Relaxed structures from a DFT study of S on O's site next to interstitial F in HfO2 (P21/c); on the O site with 3 Hf at 2.04 to 2.14 Å

They can include metastable forms, forms that only their symmetry keeps from distorting, and reference structures, such as a clean host or a free molecule. Many lattices were held, and may come from another functional. Learned potentials proposed many of the starting structures, and made any amorphous part.

A supercell with the defect (1 F, 48 Hf, 95 O and 1 S atoms, charge -1), relaxed in r2SCAN:
145
Lattice="-4.2489 10.3633 -5.2169 4.2489 10.3633 5.2169 11.0918 -5.1816 -5.2374" pbc="T T T"
Hf 7.77 5.428 -8.913
O 6.105 6.512 -7.975
F 8.478 7.369 -7.991
O 6.606 3.763 -7.786
O 6.578 9.099 -7.729
O 8.445 0.778 -7.01
O 3.357 6.052 -7.023
O 8.479 11.223 -7.03
Hf 5.121 4.987 -6.757
Hf 5.036 10.186 -6.754
Hf 7.355 2.37 -6.338
Hf 2.183 7.562 -6.313
Hf 7.255 7.727 -6.277
S 8.111 5.473 -6.229
O 9.285 3.138 -6.14
O 3.884 3.487 -6.057
O 9.035 -1.749 -6.047
O -1.225 8.676 -6.003
O 3.883 8.662 -6.032
O 9.009 8.71 -5.957
O 5.756 1.254 -5.36
O 0.66 11.616 -5.355
O 5.727 11.649 -5.352
O 10.853 11.63 -5.354
O 10.861 -3.911 -5.342
O 10.903 1.176 -5.32
O 0.6 6.443 -5.335
O 10.876 6.428 -5.33
O 5.642 6.499 -5.326
O 6.149 3.881 -5.106
O 1.095 9.109 -5.113
O 6.174 9.168 -5.118
O -1.979 11.738 -4.761
O 8.033 1.75 -4.407
O 2.903 6.921 -4.401
O 2.948 12.088 -4.423
O 8.027 12.117 -4.419
Hf 4.636 2.809 -4.155
Hf 9.786 2.765 -4.152
O 7.885 7.189 -4.167
Hf 4.657 13.18 -4.151
Hf 9.76 -2.374 -4.138
Hf -0.463 7.993 -4.119
Hf 4.649 7.973 -4.128
Hf 9.736 8.012 -4.101
Hf -0.555 13.105 -4.144
Hf 9.77 13.169 -4.146
Hf 6.914 5.421 -3.778
Hf 6.847 0.222 -3.724
Hf 11.996 0.192 -3.71
Hf 1.748 5.391 -3.708
Hf 12.003 5.405 -3.692
Hf 1.776 10.585 -3.728
Hf 6.873 10.601 -3.702
Hf 11.985 10.565 -3.714
Hf 6.876 15.761 -3.701
O 8.629 4.312 -3.47
O 8.559 -0.856 -3.447
O 3.451 4.287 -3.414
O 3.484 9.513 -3.431
O 8.642 9.607 -3.438
O 3.46 14.674 -3.427
O 8.583 14.685 -3.441
O -1.611 9.51 -3.331
O 5.287 1.338 -2.751
O 10.418 1.344 -2.733
O 0.178 6.489 -2.717
O 5.287 6.501 -2.725
O 10.415 6.509 -2.729
O 0.174 11.641 -2.716
O 5.3 11.707 -2.739
O 10.432 11.676 -2.74
O 5.29 16.885 -2.731
O 5.773 -1.325 -2.507
O 0.675 3.834 -2.52
O 10.927 3.85 -2.516
O 5.79 3.853 -2.511
O 0.766 8.962 -2.523
O 5.792 9.028 -2.514
O 10.898 9.01 -2.51
O 0.666 14.181 -2.485
O 5.775 14.224 -2.524
O 2.561 0.924 -1.986
O 7.585 0.888 -1.829
O 2.509 6.024 -1.81
O 7.597 5.985 -1.807
O 12.737 6.047 -1.807
O 2.488 11.222 -1.803
O 7.607 11.234 -1.811
O 2.495 16.421 -1.806
Hf 4.207 -0.202 -1.544
Hf -0.883 4.935 -1.519
Hf 4.233 4.942 -1.527
Hf 9.337 4.957 -1.546
Hf -0.694 10.048 -1.47
Hf 4.219 10.137 -1.539
Hf 9.338 10.163 -1.534
Hf -0.876 15.336 -1.519
Hf 4.215 15.337 -1.538
Hf 1.334 2.319 -1.14
Hf 6.423 2.394 -1.105
Hf 11.557 2.381 -1.108
Hf 1.354 7.498 -1.081
Hf 6.447 7.525 -1.129
Hf 11.545 7.551 -1.095
Hf 1.324 12.741 -1.082
Hf 6.439 12.752 -1.118
Hf 1.327 17.93 -1.084
O 8.166 8.616 -0.855
O 3.012 3.463 -0.796
O 8.162 3.454 -0.826
O 13.293 3.453 -0.836
O 3.058 8.618 -0.821
O 3.045 13.823 -0.817
O 4.869 6.415 -0.119
O 9.977 6.429 -0.131
O 4.857 11.616 -0.137
O 0.278 3.868 0.128
O 5.32 3.888 0.124
O 10.476 3.933 0.089
O 0.324 9.089 0.131
O 5.362 9.083 0.082
O 10.462 9.099 0.096
O 0.254 14.29 0.118
O 5.356 14.293 0.09
O 0.264 19.504 0.125
O 7.187 12.062 0.726
O 2.082 6.907 0.82
O 7.175 6.878 0.78
O 12.278 6.916 0.795
O 2.082 12.089 0.816
O 2.063 17.278 0.826
Hf 3.801 7.985 1.081
Hf 8.892 7.971 1.061
Hf 3.796 13.168 1.072
Hf 5.982 5.377 1.51
Hf 6.012 10.573 1.461
O 2.67 4.377 1.764
O 2.635 9.5 1.801
O 7.715 9.459 1.771
O 2.62 14.671 1.792
O 4.444 6.519 2.498
O 4.436 11.678 2.477
O 4.939 9.028 2.717
Hf 3.372 10.146 3.703
